Relaxed structures from a DFT study of the reaction GeH4(g) → GeH3* + H* (dissociative adsorption) at two neighbouring atoms of a step's edge (bare Si and bare Si) on otherwise H-covered Si(001)-2×1 with unrebonded SB steps

They can include metastable forms and reference structures, such as a clean host or a free molecule. Learned potentials proposed many of the starting structures, and made any amorphous part.

A slab (GeH102Si204, net moment 2 μB), relaxed in r2SCAN+rVV10 with the first 128 atoms held:
307
Lattice="15.3748 0 0 0 30.7495 0 0 0 25" pbc="T T F"
H 1.922 0.789 6
H 5.766 0.789 6
H 9.609 0.789 6
H 13.453 0.789 6
H 1.922 3.055 6
H 5.766 3.055 6
H 9.609 3.055 6
H 13.453 3.055 6
H 1.922 4.633 6
H 5.766 4.633 6
H 9.609 4.633 6
H 13.453 4.633 6
H 1.922 6.899 6
H 5.766 6.899 6
H 9.609 6.899 6
H 13.453 6.899 6
H 1.922 8.476 6
H 5.766 8.476 6
H 9.609 8.476 6
H 13.453 8.476 6
H 1.922 10.742 6
H 5.766 10.742 6
H 9.609 10.742 6
H 13.453 10.742 6
H 1.922 12.32 6
H 5.766 12.32 6
H 9.609 12.32 6
H 13.453 12.32 6
H 1.922 14.586 6
H 5.766 14.586 6
H 9.609 14.586 6
H 13.453 14.586 6
H 1.922 16.164 6
H 5.766 16.164 6
H 9.609 16.164 6
H 13.453 16.164 6
H 1.922 18.43 6
H 5.766 18.43 6
H 9.609 18.43 6
H 13.453 18.43 6
H 1.922 20.007 6
H 5.766 20.007 6
H 9.609 20.007 6
H 13.453 20.007 6
H 1.922 22.273 6
H 5.766 22.273 6
H 9.609 22.273 6
H 13.453 22.273 6
H 1.922 23.851 6
H 5.766 23.851 6
H 9.609 23.851 6
H 13.453 23.851 6
H 1.922 26.117 6
H 5.766 26.117 6
H 9.609 26.117 6
H 13.453 26.117 6
H 1.922 27.695 6
H 5.766 27.695 6
H 9.609 27.695 6
H 13.453 27.695 6
H 1.922 29.961 6
H 5.766 29.961 6
H 9.609 29.961 6
H 13.453 29.961 6
Si 1.922 1.922 6.968
Si 5.766 1.922 6.968
Si 9.609 1.922 6.968
Si 13.453 1.922 6.968
Si 1.922 5.766 6.968
Si 5.766 5.766 6.968
Si 9.609 5.766 6.968
Si 13.453 5.766 6.968
Si 1.922 9.609 6.968
Si 5.766 9.609 6.968
Si 9.609 9.609 6.968
Si 13.453 9.609 6.968
Si 1.922 13.453 6.968
Si 5.766 13.453 6.968
Si 9.609 13.453 6.968
Si 13.453 13.453 6.968
Si 1.922 17.297 6.968
Si 5.766 17.297 6.968
Si 9.609 17.297 6.968
Si 13.453 17.297 6.968
Si 1.922 21.14 6.968
Si 5.766 21.14 6.968
Si 9.609 21.14 6.968
Si 13.453 21.14 6.968
Si 1.922 24.984 6.968
Si 5.766 24.984 6.968
Si 9.609 24.984 6.968
Si 13.453 24.984 6.968
Si 1.922 28.828 6.968
Si 5.766 28.828 6.968
Si 9.609 28.828 6.968
Si 13.453 28.828 6.968
Si 0 1.922 8.327
Si 3.844 1.922 8.327
Si 7.687 1.922 8.327
Si 11.531 1.922 8.327
Si 0 5.766 8.327
Si 3.844 5.766 8.327
Si 7.687 5.766 8.327
Si 11.531 5.766 8.327
Si 0 9.609 8.327
Si 3.844 9.609 8.327
Si 7.687 9.609 8.327
Si 11.531 9.609 8.327
Si 0 13.453 8.327
Si 3.844 13.453 8.327
Si 7.687 13.453 8.327
Si 11.531 13.453 8.327
Si 0 17.297 8.327
Si 3.844 17.297 8.327
Si 7.687 17.297 8.327
Si 11.531 17.297 8.327
Si 0 21.14 8.327
Si 3.844 21.14 8.327
Si 7.687 21.14 8.327
Si 11.531 21.14 8.327
Si 0 24.984 8.327
Si 3.844 24.984 8.327
Si 7.687 24.984 8.327
Si 11.531 24.984 8.327
Si 0 28.828 8.327
Si 3.844 28.828 8.327
Si 7.687 28.828 8.327
Si 11.531 28.828 8.327
Si 0 0.002 9.624
Si 3.844 0.002 9.624
Si 7.688 0.002 9.624
Si 11.531 0.002 9.624
Si 0 7.686 9.625
Si 3.844 7.686 9.625
Si 7.688 7.686 9.625
Si 11.531 7.686 9.625
Si 0 3.844 9.746
Si 3.843 3.844 9.746
Si 7.688 3.844 9.746
Si 11.53 3.844 9.746
Si 3.86 11.514 9.714
Si 7.67 11.514 9.714
Si 11.548 11.514 9.714
Si 15.358 11.514 9.714
Si 3.861 15.373 9.684
Si 7.663 15.37 9.686
Si 11.554 15.371 9.686
Si 15.358 15.372 9.684
Si 3.878 19.218 9.683
Si 7.654 19.217 9.684
Si 11.564 19.217 9.684
Si 15.34 19.218 9.683
Si 3.864 23.065 9.686
Si 7.667 23.065 9.686
Si 11.551 23.065 9.686
Si 15.355 23.065 9.686
Si 3.861 26.923 9.714
Si 7.67 26.923 9.714
Si 11.548 26.923 9.714
Si 15.358 26.923 9.714
Si 1.922 0.021 10.932
Si 5.766 0.006 10.932
Si 9.609 0.021 10.932
Si 13.453 0.006 10.932
Si 1.922 7.667 10.932
Si 5.766 7.681 10.933
Si 9.609 7.666 10.933
Si 13.453 7.68 10.933
Si 9.609 11.439 11.05
Si 1.922 15.328 10.994
Si 9.609 15.326 10.988
Si 1.922 19.218 10.954
Si 9.609 19.213 10.958
Si 1.922 23.109 10.995
Si 9.609 23.108 10.994
Si 1.922 11.443 11.053
Si 5.765 11.515 11.138
Si 13.453 11.514 11.138
Si 5.761 15.386 11.098
Si 13.456 15.387 11.098
Si 5.766 19.215 11.127
Si 13.452 19.216 11.127
Si 5.765 23.05 11.1
Si 13.453 23.05 11.1
Si 5.765 26.919 11.14
Si 13.453 26.919 11.14
Si 1.922 26.994 11.052
Si 9.609 26.993 11.052
Si 1.922 3.844 11.154
Si 5.766 3.844 11.152
Si 9.609 3.845 11.155
Si 13.452 3.844 11.152
Si 1.922 13.383 12.334
Si 9.608 13.371 12.338
Si 1.922 17.286 12.269
Si 9.609 17.277 12.273
Si 1.922 21.15 12.268
Si 9.609 21.148 12.268
Si 1.922 25.054 12.334
Si 9.609 25.053 12.334
Si 1.922 1.831 12.416
Si 5.766 1.825 12.411
Si 9.609 1.831 12.416
Si 13.453 1.825 12.411
Si 1.922 5.856 12.417
Si 5.766 5.863 12.413
Si 9.609 5.858 12.419
Si 13.452 5.863 12.413
Si 1.922 9.488 12.4
Si 5.765 9.502 12.407
Si 9.609 9.488 12.399
Si 13.454 9.502 12.407
Si 1.922 28.949 12.399
Si 5.766 28.935 12.407
Si 9.609 28.949 12.399
Si 13.453 28.935 12.407
Si 5.759 13.475 12.495
Si 13.461 13.475 12.494
Si 5.767 17.29 12.526
Si 13.452 17.291 12.526
Si 5.765 21.141 12.522
Si 13.453 21.141 12.522
Si 5.765 24.955 12.496
Si 13.453 24.955 12.496
Si -0.001 1.21 13.629
Si 3.845 1.21 13.629
Si 7.687 1.21 13.629
Si 11.532 1.21 13.629
Si -0.001 6.477 13.629
Si 3.844 6.477 13.629
Si 7.686 6.481 13.631
Si 11.532 6.481 13.631
Si 0.001 8.889 13.624
Si 3.843 8.889 13.624
Si 7.688 8.895 13.625
Si 11.531 8.894 13.624
Si 0 29.548 13.624
Si 3.843 29.548 13.624
Si 7.688 29.548 13.624
Si 11.531 29.548 13.624
Si 7.755 13.527 13.731
Si 11.463 13.532 13.727
Si 0.074 13.478 13.772
Si 3.77 13.478 13.772
Si 0.111 17.297 13.763
Si 3.732 17.297 13.763
Si 7.799 17.296 13.768
Si 11.419 17.297 13.767
Si 0.111 21.139 13.761
Si 3.733 21.139 13.761
Si 7.798 21.142 13.761
Si 11.42 21.141 13.761
Si 0.071 24.957 13.769
Si 3.773 24.956 13.768
Si 7.758 24.958 13.768
Si 11.46 24.958 13.768
H 0.092 12.26 14.642
H 3.751 12.261 14.642
H 0.087 26.174 14.64
H 3.756 26.174 14.64
H 7.775 26.177 14.638
H 11.443 26.176 14.638
H 3.847 1.738 15.025
H 7.684 1.738 15.025
H 11.534 1.738 15.025
H 15.371 1.738 15.025
H 3.846 5.949 15.026
H 15.372 5.949 15.026
H 7.684 5.954 15.028
H 11.535 5.954 15.028
H 0.007 9.419 15.019
H 3.836 9.419 15.019
H 7.695 9.427 15.019
H 11.524 9.427 15.018
Si 0.716 15.387 14.999
Si 3.127 15.387 14.999
Si 8.405 15.379 15.006
Si 10.812 15.381 15.008
Si 0.718 19.218 14.98
Si 3.125 19.218 14.98
Si 8.405 19.222 14.981
Si 10.812 19.222 14.982
Si 0.716 23.049 14.996
Si 3.127 23.049 14.996
Si 8.404 23.052 14.996
Si 10.815 23.051 14.996
H 0.008 29.018 15.019
H 3.836 29.018 15.019
H 7.695 29.018 15.019
H 11.523 29.018 15.019
H 8.442 11.918 16.277
H 10.917 11.877 16.327
H 0.179 15.405 16.391
H 3.663 15.405 16.391
H 7.862 15.394 16.397
H 11.358 15.396 16.396
H 0.181 19.219 16.373
H 3.662 19.219 16.373
H 7.868 19.223 16.374
H 11.349 19.222 16.375
H 0.18 23.031 16.389
H 3.663 23.031 16.389
H 7.867 23.032 16.389
H 11.351 23.032 16.389
Ge 9.659 11.681 17.163
H 9.626 10.264 17.715
H 9.654 12.683 18.308
